Relaxed point defects in CdInPS (R3m)

Each is one defect in a periodic cell, named by the atoms that it adds and removes. Nearby atoms may have rearranged, and its site needn't be the most stable one. Unless it was free, the lattice is the bulk crystal's, which may come from another functional.

Cr in place of one In atom (Cd12CrIn11P12S12, charge +3), relaxed in r2SCAN+rVV10:
48
Lattice="-8.2957 2.3947 -6.7905 -2.0739 -8.3816 -6.7905 -10.3696 1.1974 6.7905" pbc="T T T"
P -10.304 -5.955 -11.062
In -10.407 -3.562 -10.246
S -4.103 -7.169 -7.766
S -8.256 0.024 -7.768
S -14.485 -3.602 -7.669
S -10.352 -3.568 -7.701
S -6.288 -3.634 -7.687
Cd -16.559 -4.828 -6.821
Cd -12.382 -4.808 -6.823
Cd -8.344 -4.82 -6.75
Cd -4.187 -4.795 -6.795
Cd -14.49 -1.183 -6.79
Cd -10.344 -1.16 -6.82
Cd -6.244 -1.233 -6.795
P -16.565 -4.813 -4.286
P -4.208 -4.788 -4.26
P -6.245 -1.26 -4.259
P -18.667 -1.175 -4.29
P -14.578 -1.238 -4.261
P -10.36 -1.184 -4.287
P -12.424 2.392 -4.288
P -12.135 -4.973 -4.182
P -8.525 -4.923 -4.093
In -14.497 -6.044 -3.479
In -12.434 -2.357 -3.463
In -6.21 1.141 -3.455
In -14.476 1.178 -3.465
In -10.33 1.218 -3.477
Cr -10.345 -5.975 -3.372
In -6.234 -6.045 -3.408
In -16.651 -2.436 -3.431
In -8.349 -2.379 -3.408
In -4.15 -2.404 -3.442
S -10.361 -5.988 -1.204
S -12.471 -2.433 -0.959
S -14.561 1.187 -0.961
S -8.286 -2.367 -0.879
S -4.131 -2.386 -0.934
S -10.361 1.2 -0.932
S -6.192 1.196 -0.91
Cd -12.464 -0.016 -0.088
Cd -10.384 -3.559 -0.036
Cd -4.102 0.002 -0.031
Cd -0.021 -0.017 -0.008
Cd -8.28 0.055 -0.032
P -12.452 -0.012 2.445
P -8.299 0.356 2.61
In -10.402 -1.165 3.31

Cr in place of one In atom (Cd12CrIn11P12S12, charge +1, atomic moments summing to 1.9 μB), loosely relaxed in r2SCAN+rVV10:
48
Lattice="-8.2957 2.3947 -6.7905 -2.0739 -8.3816 -6.7905 -10.3696 1.1974 6.7905" pbc="T T T"
P -10.324 -5.948 -11.065
In -10.388 -3.547 -10.262
S -4.128 -7.167 -7.75
S -8.281 0.031 -7.751
S -14.479 -3.59 -7.675
S -10.356 -3.566 -7.725
S -6.278 -3.61 -7.701
Cd -16.572 -4.793 -6.808
Cd -12.384 -4.801 -6.77
Cd -4.179 -4.781 -6.792
Cd -10.358 -1.169 -6.801
Cd -6.244 -1.208 -6.789
Cd -8.34 -4.801 -6.732
P -16.556 -4.793 -4.275
P -4.203 -4.779 -4.255
P -10.377 -1.176 -4.268
P -6.252 -1.231 -4.254
P -18.663 -1.142 -4.275
P -12.439 2.4 -4.266
P -12.229 -4.9 -4.196
P -14.543 -1.198 -4.241
P -8.461 -4.867 -4.145
In -14.457 -6 -3.485
In -16.625 -2.4 -3.455
In -12.435 -2.405 -3.475
In -4.157 -2.387 -3.457
In -14.532 1.23 -3.472
In -10.343 1.226 -3.489
In -6.203 1.178 -3.472
Cr -10.34 -5.954 -3.351
In -6.259 -6.008 -3.423
In -8.346 -2.394 -3.422
S -10.353 -5.964 -1.119
S -10.37 1.214 -0.953
S -12.464 -2.405 -0.947
S -4.143 -2.378 -0.935
S -8.291 -2.338 -0.885
S -14.549 1.206 -0.945
S -6.207 1.218 -0.934
Cd -12.458 0.004 -0.052
Cd -12.448 -7.171 -0.015
Cd -10.377 -3.555 -0.019
Cd -6.217 -3.57 0.018
Cd -4.133 0.016 -0.009
Cd -8.292 0.082 0.023
P -12.46 0.005 2.484
P -8.296 0.264 2.598
In -10.363 -1.116 3.306

Cr in place of one In atom (Cd12CrIn11P12S12, charge -1, atomic moments summing to 3.2 μB), loosely relaxed in r2SCAN+rVV10:
48
Lattice="-8.2957 2.3947 -6.7905 -2.0739 -8.3816 -6.7905 -10.3696 1.1974 6.7905" pbc="T T T"
Cd -10.357 -5.982 -13.556
P -10.345 -5.978 -11.026
In -10.385 -3.562 -10.271
S -4.124 -7.188 -7.736
S -14.511 -3.614 -7.742
S -10.372 -3.579 -7.744
S -6.246 -3.61 -7.743
S -8.285 0.018 -7.738
Cd -16.595 -4.809 -6.786
Cd -8.322 -4.81 -6.77
Cd -10.363 -1.189 -6.799
Cd -12.436 -4.784 -6.737
P -16.542 -4.831 -4.251
P -4.196 -4.798 -4.271
P -14.54 -1.216 -4.276
P -10.38 -1.193 -4.266
P -6.247 -1.246 -4.271
P -18.67 -1.143 -4.251
P -12.44 2.374 -4.266
P -8.471 -4.895 -4.246
P -12.245 -4.848 -4.218
In -14.398 -5.958 -3.496
In -6.312 -5.991 -3.499
In -8.34 -2.479 -3.497
In -16.62 -2.418 -3.499
In -12.464 -2.443 -3.517
In -4.134 -2.394 -3.489
In -14.566 1.196 -3.517
In -10.359 1.197 -3.462
In -6.199 1.157 -3.481
Cr -10.348 -5.972 -3.259
S -12.452 -2.392 -0.958
S -8.308 -2.383 -0.951
S -4.154 -2.403 -0.954
S -14.517 1.182 -0.958
S -6.208 1.181 -0.955
S -10.356 -5.983 -0.897
S -10.354 1.203 -0.937
Cd -14.523 -3.59 -0.017
Cd -10.385 -3.592 0.005
Cd -6.249 -3.611 -0.017
Cd -16.592 -0.01 -0.018
Cd -12.438 0 -0.017
Cd -4.135 -0.004 -0.008
Cd -8.285 0 0.058
P -12.423 0.006 2.521
P -8.241 0.202 2.576
In -10.278 -1.117 3.293

Cr in place of one In atom (Cd12CrIn11P12S12, charge -3, atomic moments summing to 3.2 μB), loosely relaxed in r2SCAN+rVV10:
48
Lattice="-8.2957 2.3947 -6.7905 -2.0739 -8.3816 -6.7905 -10.3696 1.1974 6.7905" pbc="T T T"
P -10.382 -6 -11.038
In -10.378 -3.594 -10.254
S -14.503 -3.607 -7.756
S -4.132 -7.194 -7.739
S -10.367 -3.601 -7.73
S -6.229 -3.6 -7.735
S -8.293 0.01 -7.742
Cd -20.699 -4.773 -6.793
Cd -16.59 -4.783 -6.794
Cd -10.367 -1.199 -6.8
Cd -12.455 -4.786 -6.723
Cd -8.296 -4.791 -6.698
P -16.582 -4.811 -4.251
P -4.153 -4.789 -4.278
P -18.674 -1.192 -4.253
P -14.511 -1.199 -4.272
P -10.364 -1.216 -4.266
P -6.214 -1.206 -4.278
P -12.451 2.401 -4.263
P -12.292 -4.896 -4.215
P -8.467 -4.885 -4.187
In -14.442 -5.946 -3.507
In -6.297 -5.937 -3.52
In -12.448 -2.487 -3.535
In -8.282 -2.483 -3.519
In -16.591 -2.4 -3.49
In -4.12 -2.386 -3.495
In -14.596 1.232 -3.536
In -10.394 1.176 -3.467
In -6.22 1.183 -3.46
Cr -10.398 -6.002 -3.261
S -12.428 -2.393 -0.969
S -8.298 -2.376 -0.962
S -4.156 -2.402 -0.954
S -14.503 1.203 -0.97
S -10.346 -5.981 -0.891
S -10.356 1.203 -0.943
S -6.225 1.2 -0.937
Cd -14.498 -3.591 -0.029
Cd -10.359 -3.604 -0.007
Cd -6.255 -3.613 -0.016
Cd -16.577 0.012 -0.029
Cd -12.437 -0.001 -0.018
Cd -4.144 -0.001 -0.008
Cd -8.295 -0.013 0.074
P -12.417 0.007 2.523
P -8.309 0.181 2.582
In -10.289 -1.166 3.281

Cr in place of one In atom (Cd12CrIn11P12S12, charge -2, atomic moments summing to 3.7 μB), loosely relaxed in r2SCAN+rVV10:
48
Lattice="-8.2957 2.3947 -6.7905 -2.0739 -8.3816 -6.7905 -10.3696 1.1974 6.7905" pbc="T T T"
P -10.387 -6.002 -11.03
In -10.37 -3.595 -10.258
S -14.504 -3.607 -7.757
S -4.134 -7.195 -7.737
S -10.365 -3.599 -7.732
S -6.217 -3.593 -7.743
S -8.295 0.011 -7.739
Cd -20.703 -4.773 -6.782
Cd -16.598 -4.782 -6.791
Cd -10.367 -1.201 -6.794
Cd -12.456 -4.788 -6.719
Cd -8.29 -4.788 -6.71
P -4.147 -4.793 -4.275
P -18.671 -1.186 -4.251
P -14.51 -1.199 -4.271
P -10.37 -1.219 -4.263
P -6.218 -1.199 -4.275
P -12.456 2.397 -4.262
P -12.287 -4.903 -4.216
P -8.437 -4.869 -4.206
P -16.578 -4.81 -4.249
In -14.439 -5.949 -3.51
In -6.288 -5.942 -3.524
In -12.45 -2.496 -3.538
In -8.283 -2.475 -3.522
In -16.589 -2.4 -3.5
In -4.131 -2.39 -3.497
In -14.605 1.232 -3.539
In -10.399 1.174 -3.465
In -6.22 1.192 -3.465
Cr -10.366 -5.986 -3.266
S -12.428 -2.396 -0.969
S -8.298 -2.38 -0.963
S -4.155 -2.403 -0.955
S -14.507 1.203 -0.969
S -10.353 -5.985 -0.89
S -10.364 1.198 -0.94
S -6.222 1.199 -0.94
Cd -14.498 -3.593 -0.023
Cd -10.362 -3.611 -0.002
Cd -6.257 -3.615 -0.012
Cd -16.581 0.012 -0.023
Cd -12.445 -0.005 -0.011
Cd -4.146 -0.001 -0.002
Cd -8.299 -0.014 0.074
P -12.428 0.002 2.527
P -8.312 0.187 2.579
In -10.291 -1.16 3.278

Cr in place of one In atom (Cd12CrIn11P12S12, atomic moments summing to 2.6 μB), loosely relaxed in r2SCAN+rVV10:
48
Lattice="-8.2957 2.3947 -6.7905 -2.0739 -8.3816 -6.7905 -10.3696 1.1974 6.7905" pbc="T T T"
P -10.321 -5.945 -11.071
In -10.39 -3.547 -10.26
S -4.132 -7.161 -7.74
S -14.494 -3.601 -7.699
S -10.362 -3.564 -7.725
S -6.281 -3.611 -7.707
S -8.28 0.03 -7.741
Cd -16.617 -4.778 -6.829
Cd -4.169 -4.77 -6.792
Cd -10.361 -1.167 -6.791
Cd -6.23 -1.202 -6.792
Cd -12.406 -4.777 -6.727
Cd -8.346 -4.807 -6.712
P -16.566 -4.8 -4.285
P -4.202 -4.778 -4.254
P -14.561 -1.21 -4.26
P -10.371 -1.164 -4.257
P -6.251 -1.232 -4.255
P -18.675 -1.144 -4.281
P -12.423 2.394 -4.257
P -8.484 -4.884 -4.151
P -12.285 -4.772 -4.172
In -6.29 -5.991 -3.451
In -14.444 -5.949 -3.488
In -16.64 -2.407 -3.464
In -12.464 -2.353 -3.477
In -4.139 -2.376 -3.471
In -14.502 1.179 -3.481
In -10.326 1.233 -3.471
In -6.205 1.175 -3.472
Cr -10.42 -5.997 -3.414
In -8.345 -2.434 -3.449
S -10.355 -5.957 -1.12
S -12.463 -2.372 -0.937
S -8.303 -2.353 -0.907
S -4.15 -2.382 -0.939
S -14.523 1.195 -0.941
S -10.338 1.228 -0.93
S -6.207 1.209 -0.938
Cd -12.416 -7.149 -0.031
Cd -10.388 -3.592 -0.033
Cd -6.236 -3.588 -0.003
Cd -12.432 0.026 -0.014
Cd -4.132 0.012 0
Cd -8.276 0.043 0.062
P -12.427 0.026 2.522
P -8.21 0.156 2.617
In -10.311 -1.123 3.303

Cr in place of one In atom (Cd12CrIn11P12S12, charge +2, atomic moments summing to 1.3 μB), relaxed in r2SCAN+rVV10:
48
Lattice="-8.2957 2.3947 -6.7905 -2.0739 -8.3816 -6.7905 -10.3696 1.1974 6.7905" pbc="T T T"
P -10.325 -5.963 -11.08
In -10.411 -3.571 -10.256
S -4.13 -7.18 -7.76
S -8.282 0.012 -7.762
S -14.478 -3.602 -7.682
S -10.352 -3.578 -7.728
S -6.267 -3.618 -7.71
Cd -16.569 -4.809 -6.829
Cd -12.386 -4.808 -6.784
Cd -4.179 -4.797 -6.804
Cd -10.358 -1.18 -6.809
Cd -6.244 -1.221 -6.803
Cd -8.334 -4.809 -6.737
P -16.564 -4.799 -4.293
P -4.209 -4.796 -4.265
P -18.66 -1.172 -4.294
P -14.535 -1.206 -4.255
P -10.379 -1.187 -4.269
P -6.258 -1.246 -4.264
P -12.441 2.386 -4.269
P -12.234 -4.907 -4.204
P -8.468 -4.883 -4.154
In -14.478 -6.022 -3.488
In -12.453 -2.432 -3.471
In -4.167 -2.407 -3.458
In -14.554 1.21 -3.47
In -10.359 1.206 -3.461
In -6.222 1.15 -3.464
Cr -10.356 -5.975 -3.356
In -6.276 -6.024 -3.421
In -16.633 -2.42 -3.447
In -8.357 -2.416 -3.421
S -10.351 -5.976 -1.122
S -12.461 -2.412 -0.952
S -14.539 1.191 -0.951
S -8.284 -2.353 -0.892
S -4.14 -2.39 -0.938
S -10.364 1.203 -0.94
S -6.201 1.208 -0.937
Cd -10.375 -3.563 -0.04
Cd -6.209 -3.583 0
Cd -12.457 -0.009 -0.049
Cd -4.129 0.003 -0.018
Cd -8.284 0.062 0.005
P -12.463 -0.014 2.487
P -8.291 0.245 2.583
In -10.375 -1.149 3.3
Cd -10.371 1.195 6.752

Cr in place of one In atom (Cd12CrIn11P12S12, charge +1, atomic moments summing to 2 μB), relaxed in HSE06:
48
Lattice="-8.2957 2.3947 -6.7905 -2.0739 -8.3816 -6.7905 -10.3696 1.1974 6.7905" pbc="T T T"
P -10.329 -5.95 -11.064
In -10.386 -3.552 -10.264
S -4.133 -7.168 -7.751
S -8.286 0.027 -7.75
S -14.482 -3.588 -7.683
S -10.357 -3.566 -7.732
S -6.271 -3.607 -7.708
Cd -16.567 -4.799 -6.808
Cd -12.386 -4.801 -6.778
Cd -4.179 -4.782 -6.792
Cd -14.51 -1.177 -6.772
Cd -10.363 -1.172 -6.799
Cd -6.244 -1.207 -6.791
Cd -8.339 -4.8 -6.748
P -16.558 -4.789 -4.269
P -4.198 -4.779 -4.25
P -10.38 -1.176 -4.259
P -18.661 -1.147 -4.268
P -12.445 2.398 -4.258
P -12.25 -4.893 -4.199
P -8.438 -4.858 -4.154
P -14.534 -1.193 -4.233
P -6.251 -1.225 -4.249
In -14.466 -6 -3.478
In -16.617 -2.395 -3.454
In -12.436 -2.405 -3.472
In -4.16 -2.388 -3.455
In -14.536 1.23 -3.469
In -10.344 1.228 -3.487
In -6.206 1.184 -3.474
Cr -10.338 -5.953 -3.352
In -6.251 -6.01 -3.42
In -8.344 -2.387 -3.421
S -10.349 -5.96 -1.111
S -12.465 -2.399 -0.952
S -10.369 1.214 -0.957
S -4.143 -2.377 -0.937
S -8.288 -2.342 -0.893
S -14.544 1.202 -0.95
S -6.206 1.217 -0.942
Cd -12.451 -7.174 -0.02
Cd -10.378 -3.546 -0.017
Cd -12.455 0.006 -0.044
Cd -4.137 0.015 -0.008
Cd -8.292 0.08 0.013
P -12.458 0.005 2.499
P -8.3 0.243 2.592
In -10.366 -1.124 3.313

Cr in place of one In atom (Cd12CrIn11P12S12, atomic moments summing to 2.7 μB), relaxed in HSE06:
48
Lattice="-8.2957 2.3947 -6.7905 -2.0739 -8.3816 -6.7905 -10.3696 1.1974 6.7905" pbc="T T T"
P -10.325 -5.947 -11.068
In -10.391 -3.551 -10.26
S -4.136 -7.161 -7.747
S -14.499 -3.595 -7.709
S -10.366 -3.564 -7.73
S -6.272 -3.606 -7.716
S -8.283 0.024 -7.746
Cd -16.613 -4.782 -6.831
Cd -4.17 -4.772 -6.792
Cd -10.363 -1.169 -6.79
Cd -6.231 -1.202 -6.792
Cd -12.413 -4.773 -6.731
Cd -8.344 -4.804 -6.728
P -16.575 -4.796 -4.281
P -18.676 -1.154 -4.277
P -14.552 -1.204 -4.252
P -12.428 2.389 -4.25
P -8.46 -4.873 -4.165
P -12.301 -4.759 -4.174
P -4.202 -4.777 -4.247
P -10.378 -1.159 -4.249
P -6.252 -1.231 -4.248
In -6.287 -5.995 -3.451
In -14.45 -5.941 -3.489
In -16.633 -2.403 -3.465
In -12.463 -2.351 -3.471
In -8.347 -2.429 -3.452
In -4.138 -2.375 -3.469
In -14.502 1.178 -3.472
In -10.326 1.237 -3.467
In -6.209 1.178 -3.472
Cr -10.414 -6.001 -3.41
S -10.357 -5.958 -1.1
S -12.465 -2.365 -0.94
S -8.299 -2.359 -0.92
S -4.148 -2.382 -0.941
S -14.518 1.19 -0.94
S -10.338 1.229 -0.931
S -6.206 1.207 -0.942
Cd -12.424 -7.155 -0.033
Cd -10.389 -3.586 -0.035
Cd -6.233 -3.587 -0.002
Cd -12.427 0.027 -0.003
Cd -4.133 0.011 0
Cd -8.277 0.036 0.055
P -12.421 0.031 2.538
P -8.208 0.128 2.61
In -10.309 -1.134 3.303

Cr in place of one In atom (Cd12CrIn11P12S12, charge -1, atomic moments summing to 3.3 μB), loosely relaxed in HSE06:
48
Lattice="-8.2957 2.3947 -6.7905 -2.0739 -8.3816 -6.7905 -10.3696 1.1974 6.7905" pbc="T T T"
Cd -10.365 -5.987 -13.554
P -10.353 -5.983 -11.02
In -10.383 -3.569 -10.266
S -14.515 -3.612 -7.751
S -6.234 -3.604 -7.751
S -4.131 -7.191 -7.741
S -10.373 -3.579 -7.746
S -8.289 0.013 -7.74
Cd -16.599 -4.809 -6.788
Cd -8.314 -4.805 -6.785
Cd -10.366 -1.191 -6.795
Cd -12.442 -4.784 -6.741
P -8.432 -4.874 -4.266
P -4.186 -4.798 -4.265
P -14.532 -1.21 -4.271
P -10.381 -1.194 -4.257
P -6.245 -1.234 -4.266
P -12.443 2.375 -4.257
P -16.554 -4.824 -4.247
P -12.278 -4.829 -4.223
P -18.672 -1.154 -4.247
In -14.411 -5.951 -3.496
In -6.302 -5.986 -3.502
In -8.331 -2.473 -3.501
In -16.612 -2.412 -3.499
In -12.464 -2.438 -3.512
In -4.136 -2.393 -3.49
In -14.562 1.194 -3.511
In -10.363 1.197 -3.458
In -6.205 1.165 -3.476
Cr -10.331 -5.967 -3.273
S -12.451 -2.388 -0.96
S -8.307 -2.388 -0.959
S -4.154 -2.404 -0.959
S -14.512 1.18 -0.959
S -6.208 1.181 -0.955
S -10.366 -5.989 -0.877
S -10.356 1.201 -0.936
Cd -14.521 -3.594 -0.018
Cd -10.386 -3.595 0.002
Cd -6.25 -3.612 -0.02
Cd -16.592 -0.008 -0.018
Cd -12.438 -0.001 -0.007
Cd -4.137 -0.008 -0.005
Cd -8.286 -0.005 0.051
P -12.419 0.009 2.537
P -8.241 0.159 2.569
In -10.279 -1.129 3.295

Cr in place of one In atom (Cd12CrIn11P12S12, charge +3), loosely relaxed in HSE06:
48
Lattice="-8.2957 2.3947 -6.7905 -2.0739 -8.3816 -6.7905 -10.3696 1.1974 6.7905" pbc="T T T"
P -10.305 -5.955 -11.061
In -10.405 -3.564 -10.252
S -4.105 -7.17 -7.767
S -8.258 0.021 -7.767
S -14.484 -3.601 -7.668
S -10.355 -3.567 -7.713
S -6.287 -3.635 -7.691
Cd -16.552 -4.835 -6.819
Cd -12.378 -4.814 -6.838
Cd -8.352 -4.824 -6.774
Cd -4.19 -4.796 -6.793
Cd -14.485 -1.181 -6.787
Cd -10.348 -1.163 -6.82
Cd -6.246 -1.238 -6.793
P -16.564 -4.808 -4.281
P -4.211 -4.79 -4.254
P -6.249 -1.259 -4.255
P -18.662 -1.175 -4.282
P -10.362 -1.184 -4.281
P -12.427 2.391 -4.284
P -12.121 -4.984 -4.173
P -14.565 -1.23 -4.25
P -8.528 -4.926 -4.095
In -14.509 -6.049 -3.467
In -12.427 -2.35 -3.455
In -6.21 1.144 -3.46
In -14.464 1.181 -3.454
In -10.326 1.221 -3.481
In -6.227 -6.053 -3.397
Cr -10.339 -5.975 -3.383
In -16.64 -2.429 -3.428
In -8.352 -2.371 -3.398
In -4.159 -2.406 -3.445
S -10.358 -5.986 -1.233
S -12.473 -2.432 -0.963
S -14.56 1.184 -0.962
S -8.285 -2.366 -0.879
S -4.128 -2.387 -0.941
S -10.366 1.197 -0.942
S -6.191 1.193 -0.92
Cd -12.465 -0.017 -0.081
Cd -10.387 -3.547 -0.032
Cd -4.104 -0.002 -0.032
Cd -0.028 -0.022 -0.009
Cd -8.283 0.063 -0.048
P -12.454 -0.011 2.457
P -8.3 0.369 2.618
In -10.417 -1.17 3.322

Cr in place of one In atom (Cd12CrIn11P12S12, charge -3, atomic moments summing to 3.2 μB), loosely relaxed in HSE06:
48
Lattice="-8.2957 2.3947 -6.7905 -2.0739 -8.3816 -6.7905 -10.3696 1.1974 6.7905" pbc="T T T"
P -10.394 -6.006 -11.04
In -10.369 -3.604 -10.247
S -14.509 -3.604 -7.761
S -4.141 -7.195 -7.741
S -10.367 -3.602 -7.726
S -6.216 -3.593 -7.748
S -8.297 0.004 -7.741
Cd -16.601 -4.78 -6.798
Cd -10.368 -1.201 -6.795
Cd -12.46 -4.786 -6.727
Cd -8.285 -4.785 -6.717
P -4.135 -4.794 -4.27
P -14.506 -1.197 -4.264
P -10.368 -1.224 -4.253
P -6.216 -1.187 -4.269
P -12.463 2.405 -4.253
P -12.324 -4.878 -4.226
P -8.403 -4.854 -4.218
P -16.586 -4.807 -4.247
P -18.675 -1.194 -4.247
In -14.449 -5.943 -3.504
In -6.278 -5.935 -3.516
In -12.456 -2.492 -3.526
In -8.275 -2.473 -3.517
In -16.587 -2.397 -3.493
In -4.128 -2.387 -3.492
In -14.602 1.227 -3.527
In -10.403 1.174 -3.464
In -6.225 1.199 -3.455
Cr -10.37 -5.994 -3.288
S -12.429 -2.392 -0.967
S -8.3 -2.385 -0.971
S -4.156 -2.403 -0.956
S -14.503 1.201 -0.968
S -10.352 -5.983 -0.869
S -10.36 1.199 -0.943
S -6.225 1.2 -0.934
Cd -12.405 -7.167 -0.011
Cd -14.497 -3.594 -0.029
Cd -10.361 -3.615 -0.009
Cd -6.256 -3.613 -0.015
Cd -16.579 0.013 -0.028
Cd -12.44 -0.003 -0.014
Cd -4.147 -0.002 -0.005
Cd -8.299 -0.019 0.066
P -12.417 0.008 2.534
P -8.308 0.138 2.567
In -10.292 -1.172 3.286

Cr in place of one In atom (Cd12CrIn11P12S12, charge -2, atomic moments summing to 3.8 μB), loosely relaxed in HSE06:
48
Lattice="-8.2957 2.3947 -6.7905 -2.0739 -8.3816 -6.7905 -10.3696 1.1974 6.7905" pbc="T T T"
P -10.39 -6.005 -11.03
In -10.366 -3.601 -10.255
S -14.507 -3.602 -7.761
S -6.207 -3.588 -7.752
S -4.141 -7.196 -7.741
S -10.367 -3.598 -7.733
S -8.298 0.004 -7.74
Cd -20.704 -4.774 -6.787
Cd -16.603 -4.782 -6.794
Cd -10.369 -1.203 -6.791
Cd -12.462 -4.79 -6.723
Cd -8.284 -4.784 -6.725
P -4.139 -4.796 -4.268
P -14.503 -1.195 -4.262
P -10.373 -1.219 -4.253
P -6.219 -1.191 -4.267
P -12.465 2.397 -4.254
P -12.31 -4.892 -4.222
P -8.401 -4.854 -4.225
P -16.581 -4.805 -4.245
P -18.671 -1.189 -4.245
In -14.445 -5.946 -3.51
In -6.28 -5.942 -3.522
In -12.454 -2.5 -3.535
In -8.281 -2.473 -3.523
In -16.583 -2.395 -3.5
In -4.133 -2.391 -3.497
In -14.611 1.232 -3.535
In -10.402 1.176 -3.467
In -6.22 1.199 -3.462
Cr -10.353 -5.979 -3.275
S -12.43 -2.393 -0.97
S -8.296 -2.385 -0.971
S -4.154 -2.403 -0.96
S -14.504 1.199 -0.97
S -10.356 -5.986 -0.867
S -10.367 1.195 -0.946
S -6.222 1.198 -0.941
Cd -14.497 -3.596 -0.023
Cd -10.363 -3.615 -0.004
Cd -6.256 -3.615 -0.01
Cd -16.581 0.013 -0.022
Cd -12.446 -0.007 -0.006
Cd -4.149 -0.003 0
Cd -8.302 -0.02 0.07
P -12.425 0.003 2.539
P -8.314 0.162 2.572
In -10.291 -1.165 3.281
